Relaxed structures from a DFT study of the intrinsic stacking fault on (111) in a random diamond-cubic Si0.833Ge0.167 alloy

They can include metastable forms and reference structures, such as a clean host or a free molecule. Learned potentials proposed many of the starting structures, and made any amorphous part.

The alloy (Ge24Si120), relaxed in r2SCAN:
144
Lattice="11.6217 -6.7098 0 0 13.4196 0 1.937 1.1183 19.0184" pbc="T T T"
Ge 11.616 -2.244 0.343
Si 7.745 -2.256 0.387
Si 1.934 1.113 0.384
Ge 5.812 1.082 0.405
Si 9.692 1.119 0.377
Si 3.856 4.492 0.392
Si 7.773 4.47 0.396
Si 11.63 4.481 0.371
Si 1.939 7.839 0.37
Si 5.784 7.847 0.391
Si 9.705 7.848 0.387
Si 3.87 11.175 0.352
Si 9.659 1.109 2.735
Si 3.91 4.453 2.748
Si 7.753 4.473 2.747
Si 11.62 4.511 2.73
Si 1.965 7.846 2.727
Si 9.675 7.833 2.745
Ge 11.588 -2.258 2.777
Si 7.737 -2.246 2.753
Si 1.935 1.121 2.75
Si 5.813 1.115 2.794
Si 5.817 7.827 2.75
Ge 3.875 11.188 2.75
Si 3.872 2.227 3.545
Si 7.746 2.242 3.521
Ge 11.618 2.247 3.541
Si 5.827 5.593 3.531
Si 9.681 5.601 3.501
Si 7.747 8.946 3.549
Si 11.613 -4.518 3.562
Si 5.833 -1.112 3.567
Si 9.638 -1.105 3.554
Ge 1.97 5.602 3.558
Si 3.888 8.926 3.551
Si 1.914 12.32 3.557
Si 11.623 -4.504 5.932
Si 5.805 -1.135 5.942
Si 9.649 -1.104 5.928
Si 3.857 2.205 5.921
Ge 7.74 2.233 5.936
Si 5.832 5.619 5.91
Ge 9.696 5.601 5.917
Si 3.884 8.943 5.926
Si 7.751 8.959 5.934
Si 1.937 12.29 5.94
Si 11.63 2.232 5.957
Si 1.944 5.622 5.961
Si 7.741 -2.233 6.736
Ge 11.611 -2.238 6.734
Si 1.929 1.104 6.73
Si 5.774 1.09 6.73
Si 9.707 1.106 6.743
Ge 3.891 4.468 6.742
Si 7.73 4.499 6.715
Si 11.641 4.456 6.744
Si 1.952 7.844 6.713
Si 5.821 7.838 6.726
Si 9.683 7.858 6.744
Si 3.873 11.17 6.719
Si 11.593 -2.265 9.15
Si 7.748 -2.239 9.115
Si 1.931 1.127 9.108
Si 5.774 1.09 9.105
Si 9.708 1.089 9.115
Ge 7.748 4.51 9.123
Si 11.618 4.482 9.12
Si 5.818 7.838 9.11
Si 9.686 7.847 9.124
Ge 1.949 7.859 9.122
Si 3.876 11.182 9.103
Si 3.905 4.447 9.151
Si 11.62 -4.485 9.927
Si 5.807 -1.132 9.878
Si 9.68 -1.13 9.924
Si 3.869 2.219 9.92
Ge 7.738 2.196 9.922
Si 11.596 2.252 9.916
Ge 1.937 5.556 9.944
Si 5.787 5.622 9.936
Si 9.713 5.63 9.918
Si 3.915 8.969 9.921
Si 7.748 8.95 9.913
Si 1.939 12.309 9.862
Ge 1.921 12.339 12.25
Si 11.617 -4.458 12.293
Ge 5.813 -1.127 12.278
Si 9.689 -1.12 12.287
Si 7.723 2.221 12.316
Si 11.614 2.196 12.263
Si 3.867 2.252 12.284
Si 1.946 5.582 12.336
Si 5.812 5.596 12.292
Si 9.68 5.634 12.275
Si 3.918 8.915 12.278
Si 7.75 8.949 12.278
Ge 1.946 10.033 13.044
Si 9.676 -3.35 13.064
Si 3.869 0.033 13.058
Si 7.772 -0.001 13.088
Si 11.626 -0.018 13.078
Si 1.933 3.349 13.093
Si 5.801 3.362 13.064
Ge 9.687 3.367 13.075
Si 3.883 6.698 13.095
Si 7.74 6.722 13.064
Si 11.591 6.742 13.089
Si 5.821 10.033 13.094
Si 9.681 -3.357 15.425
Ge 3.838 -0.009 15.442
Si 7.759 -0.035 15.438
Si 11.65 -0.023 15.438
Si 5.813 3.393 15.42
Si 7.746 6.726 15.427
Si 1.937 3.354 15.457
Si 9.683 3.388 15.469
Si 3.886 6.709 15.461
Si 11.606 6.723 15.451
Si 5.82 10.049 15.457
Ge 1.925 10.052 15.479
Si 7.755 -2.253 16.236
Si 11.612 -2.249 16.22
Ge 5.834 1.141 16.238
Ge 9.701 1.114 16.243
Si 3.881 4.473 16.233
Si 7.744 4.499 16.196
Si 5.818 7.822 16.247
Si 9.674 7.838 16.203
Si 1.898 1.136 16.256
Si 11.597 4.504 16.264
Si 1.945 7.79 16.252
Si 3.897 11.161 16.255
Si 11.593 -2.252 18.58
Si 7.744 -2.233 18.601
Si 1.934 1.125 18.614
Si 5.787 1.099 18.627
Si 9.717 1.089 18.635
Si 3.903 4.454 18.596
Ge 7.749 4.498 18.592
Si 11.629 4.478 18.623
Si 5.805 7.836 18.613
Ge 9.684 7.841 18.604
Si 1.943 7.853 18.604
Si 3.876 11.185 18.608

The alloy (Ge24Si120), relaxed in r2SCAN:
144
Lattice="11.6217 -6.7098 0 0 13.4196 0 -1.937 1.1183 19.0183" pbc="T T T"
Ge -0.004 4.466 0.341
Si 9.705 -5.574 0.387
Si 7.745 -2.255 0.392
Si 1.935 1.113 0.386
Ge 5.809 1.084 0.404
Si 9.693 1.12 0.378
Si 3.856 4.491 0.39
Si 7.771 4.472 0.395
Si 1.94 7.84 0.365
Si 5.78 7.845 0.393
Si 0.007 11.191 0.372
Si 3.867 11.173 0.35
Ge 3.873 -2.234 2.748
Si 9.663 1.11 2.736
Si 3.912 4.453 2.746
Si 7.752 4.474 2.746
Si 1.969 7.847 2.722
Si 9.676 7.828 2.746
Si -0.003 11.221 2.732
Si 7.737 -2.246 2.759
Si 1.937 1.123 2.753
Si 5.809 1.118 2.792
Ge -0.029 4.453 2.775
Si 5.813 7.823 2.753
Si 7.745 2.245 3.514
Si 5.826 5.589 3.538
Si 9.678 5.596 3.508
Si 7.744 8.94 3.543
Ge 0.005 8.957 3.539
Si 1.914 -1.099 3.554
Si 5.828 -1.108 3.559
Si 9.644 -1.105 3.553
Si -0.008 2.192 3.559
Si 3.872 2.231 3.556
Ge 1.974 5.606 3.554
Si 3.887 8.925 3.558
Si 5.776 -1.113 5.929
Si 9.683 -1.092 5.925
Si 0 2.206 5.928
Si 3.854 2.238 5.94
Ge 7.739 2.234 5.925
Si 5.806 5.598 5.923
Ge 9.686 5.589 5.929
Si 3.881 8.944 5.938
Si 7.743 8.924 5.921
Si 1.935 12.295 5.934
Si 1.977 5.616 5.959
Si 0.026 8.941 5.955
Si 9.681 -5.565 6.733
Ge 7.735 -2.234 6.744
Si 1.926 1.105 6.73
Si 5.773 1.102 6.731
Si 9.716 1.121 6.714
Ge 0.016 4.473 6.729
Si 3.886 4.475 6.71
Si 7.714 4.488 6.744
Si 1.958 7.834 6.747
Si 5.811 7.825 6.732
Si 0.025 11.164 6.741
Si 3.867 11.176 6.721
Si 9.677 -5.577 9.109
Si 1.904 1.092 9.106
Si 5.825 1.088 9.105
Ge 9.697 1.145 9.121
Si 0.024 4.449 9.142
Ge 3.882 4.504 9.123
Si 7.737 4.485 9.119
Si 1.947 7.84 9.124
Si 5.814 7.841 9.117
Si 0.006 11.185 9.117
Si 3.873 11.179 9.106
Si 7.72 -2.265 9.156
Ge 9.685 -1.154 9.95
Si 5.804 -1.13 9.92
Si -0.004 2.223 9.917
Ge 3.865 2.195 9.931
Si 7.718 2.25 9.903
Si 1.915 5.617 9.929
Si 5.839 5.63 9.927
Si 9.683 5.601 9.856
Si 7.743 8.934 9.928
Si 0.039 8.968 9.926
Si 3.879 8.951 9.913
Si 1.938 12.29 9.881
Ge 9.667 5.631 12.245
Si 7.742 -4.459 12.295
Si 5.815 -1.119 12.284
Si 9.694 -1.128 12.34
Si 3.851 2.221 12.323
Si 7.739 2.195 12.254
Si -0.005 2.253 12.282
Si 1.939 5.593 12.287
Si 5.806 5.634 12.282
Si 0.044 8.914 12.281
Si 3.88 8.95 12.277
Ge 1.943 12.294 12.28
Ge 9.693 3.324 13.039
Si 9.682 -3.362 13.093
Si 5.805 -3.348 13.066
Si -0.004 0.033 13.053
Si 3.901 -0.002 13.094
Si 7.753 -0.018 13.076
Si 1.929 3.361 13.065
Ge 5.816 3.367 13.076
Si 0.012 6.696 13.094
Si 3.866 6.723 13.063
Si 7.719 6.742 13.092
Si 1.949 10.033 13.093
Si 5.809 -3.355 15.427
Si 3.887 -0.036 15.443
Si 7.775 -0.023 15.438
Si 1.94 3.393 15.421
Si 3.871 6.727 15.425
Ge -0.036 13.411 15.438
Si 9.685 -3.357 15.458
Ge 9.672 3.342 15.476
Si 5.811 3.387 15.47
Si 0.013 6.707 15.46
Si 7.732 6.724 15.454
Si 1.948 10.049 15.457
Si 7.738 -2.249 16.222
Ge 1.958 1.14 16.238
Ge 5.827 1.114 16.247
Si 9.691 1.081 16.249
Si 0.006 4.472 16.233
Si 3.87 4.5 16.194
Si 1.943 7.822 16.246
Si 5.798 7.839 16.203
Si 3.88 11.165 16.239
Si 7.723 4.504 16.265
Si 9.646 7.846 16.257
Si 0.022 11.161 16.251
Si 9.682 -5.584 18.615
Si 7.718 -2.252 18.583
Si 3.869 -2.234 18.605
Si 1.911 1.098 18.627
Si 5.841 1.09 18.639
Si 9.69 1.143 18.602
Si 0.029 4.454 18.595
Ge 3.874 4.499 18.589
Si 7.753 4.479 18.624
Si 1.929 7.835 18.61
Ge 5.807 7.842 18.604
Si -0.001 11.185 18.604

The alloy (Ge24Si120), relaxed in r2SCAN:
144
Lattice="11.6217 -6.7098 0 0 13.4196 0 0 -2.2366 19.0184" pbc="T T T"
Ge 11.617 -2.242 0.339
Si 9.705 -5.573 0.392
Si 7.745 -2.255 0.387
Si 3.87 -2.248 0.352
Si 1.935 1.114 0.388
Ge 5.813 1.082 0.407
Si 9.693 1.119 0.378
Si 3.856 4.493 0.385
Si 7.77 4.471 0.393
Si 1.939 7.838 0.37
Si 5.781 7.844 0.394
Si 0.007 11.188 0.37
Ge 3.876 -2.235 2.75
Si 9.664 1.109 2.736
Si 3.914 4.457 2.74
Si 7.75 4.474 2.743
Si 11.619 4.505 2.728
Si 1.965 7.845 2.728
Si 9.674 -5.587 2.753
Ge 11.59 -2.254 2.771
Si 7.737 -2.244 2.753
Si 1.937 1.126 2.755
Si 5.815 1.118 2.795
Si 5.811 7.822 2.754
Si 7.739 -4.472 3.543
Si 1.914 -1.101 3.543
Si 3.877 2.237 3.544
Si 7.752 2.246 3.516
Si 5.826 5.588 3.542
Si 9.678 5.594 3.497
Si 11.613 -4.511 3.561
Si 5.832 -1.11 3.568
Si 9.641 -1.105 3.555
Ge 1.975 5.601 3.558
Si 3.884 8.923 3.559
Ge 0 8.954 3.551
Si 7.709 -4.45 5.92
Si 1.938 -1.15 5.917
Si 5.803 -1.126 5.945
Si 9.676 -1.116 5.932
Ge 7.754 2.233 5.928
Si 0.004 2.264 5.928
Si 3.892 2.257 5.92
Si 5.806 5.601 5.929
Ge 9.688 5.567 5.909
Si 3.869 8.933 5.937
Si 1.954 5.597 5.965
Si 0.013 8.928 5.972
Ge 9.671 -5.555 6.749
Si 3.869 -2.252 6.716
Si 7.742 -2.23 6.73
Ge 1.946 1.113 6.739
Si 5.788 1.106 6.707
Si 9.706 1.1 6.749
Si 0.005 4.49 6.691
Si 3.885 4.477 6.737
Si 7.72 4.488 6.749
Si 1.948 7.82 6.746
Si 5.804 7.83 6.727
Si 0.025 11.16 6.738
Si 3.841 -2.264 9.096
Si 7.767 -2.265 9.106
Si 1.962 1.094 9.149
Ge 5.81 1.148 9.118
Si 9.681 1.124 9.124
Ge 0.007 4.501 9.106
Si 3.884 4.481 9.118
Si 7.747 4.491 9.126
Si 11.619 4.482 9.112
Si 1.943 7.83 9.122
Si 5.812 7.825 9.11
Si 9.656 -5.615 9.158
Si 7.74 -4.482 9.923
Ge 5.801 -1.161 9.926
Si 1.936 -1.135 9.919
Si 9.657 -1.107 9.912
Ge 0 2.204 9.947
Si 3.85 2.262 9.933
Si 7.774 2.272 9.916
Si 1.975 5.61 9.918
Si 5.812 5.597 9.916
Si 9.683 5.581 9.922
Si 3.876 8.937 9.88
Si 0.001 8.954 9.867
Si 7.751 -4.472 12.287
Si 9.677 -1.161 12.26
Si 1.933 -1.103 12.283
Si 5.786 -1.134 12.319
Si 0.01 2.229 12.338
Si 3.876 2.24 12.29
Si 7.743 2.278 12.274
Ge 11.605 2.276 12.254
Si 1.979 5.558 12.275
Si 5.814 5.596 12.279
Si 9.68 5.607 12.29
Ge 3.88 8.941 12.28
Ge 0.009 6.679 13.042
Si 11.619 -6.715 13.091
Si 5.837 -3.354 13.095
Si 9.69 -3.372 13.078
Si 3.866 0.008 13.066
Ge 7.751 0.013 13.073
Si 1.948 3.343 13.095
Si 5.803 3.369 13.063
Si 9.653 3.389 13.09
Si 3.883 6.68 13.091
Si 7.741 6.718 13.063
Si 1.933 10.099 13.058
Si 5.823 -3.39 15.444
Si 9.713 -3.378 15.439
Si 3.877 0.038 15.421
Si 5.809 3.372 15.426
Si 7.746 6.71 15.425
Ge 1.901 10.057 15.444
Si 0 -0.002 15.456
Si 7.747 0.033 15.467
Ge 11.61 -0.011 15.477
Si 1.949 3.353 15.46
Si 9.668 3.37 15.453
Si 3.883 6.695 15.454
Si 9.676 -5.605 16.221
Ge 3.897 -2.215 16.242
Ge 7.765 -2.241 16.245
Si 1.943 1.116 16.232
Si 5.807 1.144 16.194
Si 0.008 4.436 16.249
Si 3.88 4.467 16.244
Si 7.736 4.484 16.204
Si 5.817 7.809 16.237
Si 9.659 1.148 16.263
Si 11.582 4.491 16.259
Si 1.96 7.805 16.254
Si 9.656 -5.608 18.582
Si 3.85 -2.257 18.632
Si 7.78 -2.266 18.636
Si 1.966 1.098 18.594
Ge 5.811 1.142 18.589
Si 9.689 1.122 18.622
Si 0.006 4.498 18.601
Si 3.866 4.481 18.609
Ge 7.746 4.487 18.606
Si 11.618 4.479 18.618
Si 1.938 7.828 18.607
Si 5.807 7.828 18.603

The alloy (Ge24Si120), relaxed in r2SCAN:
144
Lattice="11.6217 -6.7098 0 0 13.4196 0 -1.937 1.1183 19.0179" pbc="T T T"
Si 9.704 -5.573 0.395
Si 7.745 -2.256 0.394
Si 1.936 1.113 0.388
Ge 5.813 1.081 0.413
Si 9.694 1.119 0.378
Ge -0.005 4.467 0.352
Si 3.855 4.491 0.392
Si 7.77 4.472 0.405
Si 1.939 7.84 0.372
Si 5.778 7.845 0.394
Si 0.007 11.193 0.375
Si 3.869 11.173 0.363
Si 9.664 1.109 2.735
Si 3.91 4.453 2.748
Si 1.964 7.849 2.729
Si -0.004 11.224 2.733
Ge 3.875 -2.233 2.763
Si 7.738 -2.246 2.761
Si 1.938 1.123 2.755
Si 5.815 1.115 2.802
Ge -0.031 4.455 2.788
Si 7.749 4.475 2.757
Si 5.807 7.824 2.753
Si 9.672 7.83 2.755
Si 7.753 2.242 3.518
Si 5.82 5.592 3.537
Si 9.678 5.597 3.511
Si 7.736 8.942 3.542
Ge -0.001 8.962 3.538
Si 1.914 -1.097 3.554
Si 5.835 -1.112 3.569
Si 9.64 -1.103 3.557
Si -0.007 2.192 3.558
Si 3.876 2.23 3.551
Ge 1.975 5.606 3.555
Si 3.884 8.925 3.562
Si 1.946 -1.117 5.916
Si 5.817 -1.138 5.925
Si 9.677 -1.094 5.914
Si 0.005 2.204 5.904
Si 3.894 2.223 5.911
Ge 7.76 2.231 5.913
Si 1.946 5.629 5.941
Si 5.79 5.6 5.903
Ge 9.688 5.597 5.914
Si 3.869 8.944 5.924
Si 7.705 8.932 5.901
Si 0.014 8.957 5.936
Ge 9.673 -3.369 6.705
Si 0.033 0.007 6.724
Si 3.888 -0.01 6.699
Si 7.739 -0.028 6.727
Si 9.715 3.342 6.74
Ge 1.938 3.36 6.717
Si 5.797 3.374 6.682
Si -0.001 6.723 6.679
Si 3.875 6.723 6.73
Si 7.709 6.719 6.708
Si 1.946 10.069 6.71
Si 5.797 10.056 6.716
Si 9.673 -3.394 9.121
Si 0.007 0.003 9.096
Si 3.868 -0.039 9.079
Si 7.715 -0.002 9.097
Si 1.902 3.363 9.128
Ge 5.83 3.38 9.093
Si 9.701 3.356 9.112
Ge 0.025 6.726 9.089
Si 3.886 6.722 9.109
Si 7.741 6.726 9.084
Si 1.947 10.068 9.09
Si 5.813 10.058 9.102
Si 9.677 5.605 9.84
Si 5.799 -1.129 9.897
Ge 9.66 -1.14 9.924
Si -0.013 2.229 9.911
Ge 3.844 2.208 9.918
Si 7.776 2.219 9.89
Si 1.971 5.587 9.912
Si 5.822 5.638 9.908
Si 7.74 8.94 9.907
Si 0.022 8.98 9.906
Si 3.873 8.955 9.899
Si 1.935 12.292 9.863
Ge 9.665 5.632 12.247
Si 7.739 -4.456 12.292
Si 5.817 -1.122 12.281
Si 9.691 -1.128 12.333
Si 3.851 2.221 12.327
Si 7.749 2.19 12.259
Si -0.007 2.256 12.29
Si 1.945 5.589 12.289
Si 5.803 5.634 12.281
Si 0.042 8.915 12.28
Si 3.876 8.949 12.281
Ge 1.943 12.295 12.279
Si 9.679 -3.359 13.097
Si 5.801 -3.348 13.072
Si -0.005 0.034 13.06
Si 3.904 -0.002 13.094
Si 7.752 -0.02 13.085
Ge 9.694 3.326 13.056
Si 1.93 3.361 13.079
Ge 5.821 3.365 13.078
Si 0.011 6.694 13.088
Si 3.865 6.722 13.074
Si 7.715 6.744 13.094
Si 1.946 10.034 13.097
Si 3.887 -0.037 15.444
Si 7.776 -0.026 15.445
Si 1.94 3.392 15.432
Si 3.872 6.726 15.435
Si 5.809 10.064 15.433
Ge -0.035 13.412 15.446
Si 9.684 -3.355 15.461
Ge 9.673 3.344 15.489
Si 5.813 3.386 15.473
Si 0.013 6.705 15.456
Si 7.731 6.726 15.456
Si 1.946 10.05 15.46
Si 7.739 -2.251 16.229
Ge 1.962 1.138 16.245
Ge 5.828 1.112 16.249
Si 0.006 4.472 16.237
Si 3.873 4.498 16.201
Si 1.941 7.821 16.247
Si 5.799 7.838 16.21
Si 3.88 11.165 16.242
Si 9.694 1.078 16.252
Si 7.723 4.506 16.27
Si 9.646 7.847 16.26
Si 0.025 11.162 16.26
Si 9.682 -5.583 18.618
Si 7.72 -2.253 18.589
Si 3.869 -2.234 18.608
Si 1.915 1.096 18.634
Si 5.843 1.088 18.641
Si 9.692 1.141 18.605
Si 0.027 4.454 18.599
Ge 3.876 4.496 18.597
Si 7.753 4.48 18.629
Si 1.927 7.834 18.612
Ge 5.808 7.841 18.611
Si 0.003 11.186 18.613

The alloy (Ge24Si120), relaxed in r2SCAN:
144
Lattice="11.6217 -6.7098 0 0 13.4196 0 0 -2.2366 19.0177" pbc="T T T"
Si 9.704 -5.574 0.394
Si 7.745 -2.257 0.397
Si 3.871 -2.246 0.366
Ge 11.617 -2.246 0.355
Si 1.935 1.113 0.388
Ge 5.814 1.08 0.412
Si 9.694 1.119 0.377
Si 3.855 4.491 0.392
Si 7.771 4.471 0.403
Si 1.939 7.84 0.371
Si 5.778 7.845 0.393
Si 0.007 11.193 0.375
Si 9.665 1.109 2.734
Si 3.911 4.453 2.748
Si 11.619 4.512 2.734
Si 1.964 7.848 2.728
Si 9.674 -5.59 2.754
Ge 11.591 -2.259 2.791
Ge 3.877 -2.233 2.766
Si 7.736 -2.248 2.765
Si 1.937 1.122 2.754
Si 5.817 1.114 2.8
Si 7.75 4.473 2.754
Si 5.808 7.822 2.752
Si 7.737 -4.482 3.542
Si 3.877 2.229 3.543
Si 7.753 2.241 3.516
Ge 11.62 2.251 3.543
Si 5.823 5.591 3.539
Si 9.678 5.598 3.506
Si 11.615 -4.52 3.566
Si 1.915 -1.096 3.553
Si 5.836 -1.109 3.578
Si 9.64 -1.103 3.554
Ge 1.974 5.605 3.554
Si 3.883 8.923 3.559
Si 7.707 -4.493 5.901
Si 1.944 -1.114 5.914
Si 5.817 -1.131 5.938
Si 9.677 -1.091 5.908
Si 0.005 2.201 5.918
Si 3.896 2.223 5.9
Ge 7.758 2.233 5.911
Si 1.946 5.628 5.939
Si 5.795 5.598 5.906
Ge 9.686 5.6 5.906
Si 3.868 8.943 5.919
Si 0.013 8.957 5.944
Si 5.799 -3.366 6.704
Ge 9.671 -3.363 6.701
Si 0.028 -0.002 6.731
Si 3.88 -0.002 6.704
Si 7.746 -0.022 6.735
Si 11.62 0.008 6.684
Ge 1.946 3.358 6.715
Si 5.794 3.371 6.681
Si 9.709 3.35 6.731
Si 3.877 6.72 6.721
Si 7.714 6.714 6.721
Si 1.948 10.075 6.705
Si 11.618 -6.738 9.103
Si 5.806 -3.388 9.082
Si 9.65 -3.353 9.115
Si 3.838 0.012 9.085
Si 7.764 0.009 9.109
Si 1.959 3.362 9.126
Ge 5.812 3.36 9.095
Si 9.689 3.368 9.099
Ge 0.006 6.7 9.099
Si 3.887 6.712 9.098
Si 7.75 6.715 9.104
Si 1.947 10.076 9.085
Si 7.736 -4.48 9.902
Ge 11.616 -4.476 9.919
Si 1.931 -1.12 9.897
Ge 5.796 -1.124 9.902
Si 9.661 -1.139 9.903
Si 3.857 2.222 9.912
Si 7.781 2.234 9.9
Si 1.981 5.58 9.908
Si 5.818 5.625 9.911
Si 9.679 5.593 9.9
Si 3.869 8.941 9.864
Si 0.006 8.982 9.856
Si 7.752 -4.475 12.285
Si 9.679 -1.165 12.269
Si 1.933 -1.098 12.281
Si 5.786 -1.13 12.316
Si 0.007 2.227 12.332
Si 3.876 2.228 12.288
Si 7.744 2.271 12.275
Ge 11.607 2.278 12.257
Si 1.981 5.553 12.283
Si 5.814 5.596 12.288
Si 9.676 5.612 12.288
Ge 3.877 8.941 12.28
Si 11.617 -6.714 13.093
Si 5.837 -3.353 13.09
Si 9.689 -3.377 13.087
Si 3.866 0.003 13.079
Ge 7.753 0.009 13.086
Si 1.948 3.336 13.096
Si 5.802 3.363 13.063
Si 9.652 3.39 13.089
Ge 0.011 6.678 13.052
Si 3.882 6.679 13.099
Si 7.74 6.718 13.075
Si 1.934 10.103 13.062
Si 5.823 -3.388 15.441
Si 9.713 -3.381 15.446
Si 3.877 0.036 15.432
Si 5.808 3.37 15.427
Si 7.746 6.71 15.435
Ge 1.903 10.06 15.447
Si 0 0 15.458
Si 7.747 0.031 15.478
Ge 11.611 -0.011 15.487
Si 1.95 3.35 15.461
Si 9.666 3.372 15.452
Si 3.882 6.696 15.461
Si 9.676 -5.605 16.23
Ge 3.899 -2.215 16.248
Si 1.942 1.117 16.238
Si 5.808 1.145 16.201
Si 3.879 4.467 16.245
Si 7.734 4.484 16.207
Si 5.817 7.813 16.241
Ge 7.765 -2.242 16.25
Si 9.659 1.153 16.267
Si 0.009 4.434 16.254
Si 11.581 4.493 16.258
Si 1.961 7.81 16.26
Si 9.657 -5.607 18.59
Si 3.851 -2.258 18.636
Si 7.78 -2.268 18.641
Si 1.964 1.099 18.6
Ge 5.812 1.143 18.597
Si 9.69 1.126 18.627
Si 0.007 4.495 18.607
Si 3.864 4.48 18.611
Ge 7.745 4.487 18.609
Si 11.618 4.482 18.617
Si 1.939 7.833 18.613
Si 5.806 7.832 18.608

The alloy (Ge24Si120), relaxed in r2SCAN:
144
Lattice="11.6217 -6.7098 0 0 13.4196 0 1.937 1.1183 19.018" pbc="T T T"
Si 7.745 -2.257 0.392
Ge 11.619 -2.244 0.351
Si 1.935 1.113 0.387
Ge 5.815 1.081 0.412
Si 9.694 1.119 0.379
Si 3.855 4.493 0.393
Si 7.771 4.47 0.404
Si 11.63 4.484 0.376
Si 1.939 7.84 0.374
Si 5.779 7.846 0.394
Si 9.704 7.847 0.393
Si 3.87 11.175 0.364
Si 9.665 1.11 2.736
Si 3.911 4.455 2.749
Si 11.62 4.514 2.735
Si 1.964 7.847 2.732
Ge 11.594 -2.257 2.786
Si 7.738 -2.248 2.759
Si 1.938 1.122 2.754
Si 5.819 1.116 2.801
Si 7.751 4.474 2.756
Si 5.81 7.825 2.754
Si 9.674 7.831 2.753
Ge 3.877 11.189 2.764
Si 9.642 -1.105 3.55
Si 3.877 2.229 3.541
Si 7.754 2.242 3.524
Ge 11.621 2.253 3.541
Si 5.823 5.593 3.537
Si 9.678 5.598 3.508
Si 7.739 8.94 3.545
Si 11.615 -4.518 3.559
Si 5.836 -1.111 3.569
Ge 1.975 5.604 3.562
Si 3.883 8.926 3.559
Si 1.914 12.323 3.558
Si 11.625 -4.506 5.906
Si 5.819 -1.135 5.926
Si 9.678 -1.097 5.903
Si 3.894 2.222 5.896
Ge 7.76 2.232 5.923
Si 11.635 2.248 5.941
Si 5.794 5.599 5.903
Ge 9.686 5.599 5.908
Si 3.867 8.944 5.918
Si 7.709 8.93 5.906
Si 1.945 12.304 5.922
Si 1.945 5.625 5.951
Ge 9.676 -3.364 6.712
Si 3.889 -0.002 6.697
Si 7.746 -0.032 6.726
Si 11.614 0.011 6.678
Ge 1.942 3.351 6.718
Si 5.79 3.373 6.677
Si 9.716 3.351 6.741
Si 3.879 6.724 6.723
Si 7.712 6.716 6.718
Si 11.647 6.716 6.725
Si 1.947 10.068 6.715
Si 5.797 10.054 6.705
Si 9.683 -3.368 9.133
Si 3.874 -0.005 9.079
Si 7.74 -0.045 9.096
Ge 11.589 0.008 9.087
Si 1.925 3.314 9.13
Ge 5.774 3.376 9.087
Si 9.715 3.383 9.112
Si 3.91 6.736 9.097
Si 7.751 6.724 9.099
Si 11.62 6.717 9.097
Si 1.951 10.069 9.098
Si 5.813 10.057 9.087
Si 1.935 12.309 9.844
Si 11.612 -4.484 9.919
Si 5.798 -1.134 9.861
Si 9.654 -1.146 9.918
Si 3.844 2.208 9.912
Ge 7.77 2.216 9.909
Si 11.634 2.266 9.897
Ge 1.972 5.577 9.919
Si 5.822 5.632 9.91
Si 9.686 5.613 9.891
Si 7.743 8.949 9.9
Si 3.886 8.955 9.895
Si 11.614 -4.457 12.301
Ge 5.813 -1.127 12.278
Si 9.69 -1.122 12.294
Si 7.729 2.224 12.319
Si 11.622 2.199 12.264
Si 3.867 2.251 12.289
Si 1.95 5.583 12.33
Si 5.814 5.594 12.287
Si 9.674 5.633 12.27
Si 3.911 8.912 12.274
Si 7.747 8.947 12.282
Ge 1.921 12.339 12.25
Si 9.674 -3.351 13.077
Si 3.87 0.033 13.065
Si 7.773 0 13.093
Si 11.631 -0.018 13.078
Si 1.933 3.352 13.097
Si 5.804 3.362 13.068
Ge 9.693 3.369 13.084
Si 3.885 6.696 13.097
Si 7.737 6.721 13.072
Si 11.587 6.74 13.09
Ge 1.949 10.036 13.059
Si 5.815 10.031 13.094
Si 9.68 -3.357 15.436
Ge 3.838 -0.009 15.449
Si 7.758 -0.035 15.442
Si 11.651 -0.025 15.44
Si 5.814 3.392 15.425
Si 7.745 6.725 15.433
Si 1.936 3.355 15.46
Si 9.685 3.387 15.476
Si 3.887 6.707 15.462
Si 11.603 6.723 15.453
Si 5.817 10.049 15.458
Ge 1.926 10.053 15.492
Si 7.751 -2.254 16.241
Si 11.611 -2.25 16.226
Ge 5.834 1.14 16.246
Ge 9.701 1.112 16.247
Si 3.88 4.471 16.236
Si 7.744 4.498 16.201
Si 5.815 7.821 16.248
Si 9.671 7.836 16.21
Si 1.895 1.136 16.258
Si 11.596 4.505 16.271
Si 1.945 7.788 16.255
Si 3.897 11.161 16.263
Si 11.593 -2.253 18.588
Si 7.741 -2.234 18.607
Si 1.933 1.126 18.616
Si 5.788 1.098 18.635
Si 9.717 1.087 18.639
Si 3.902 4.453 18.598
Ge 7.748 4.496 18.597
Si 11.627 4.479 18.63
Si 5.801 7.836 18.613
Ge 9.681 7.84 18.612
Si 1.943 7.851 18.607
Si 3.876 11.186 18.616
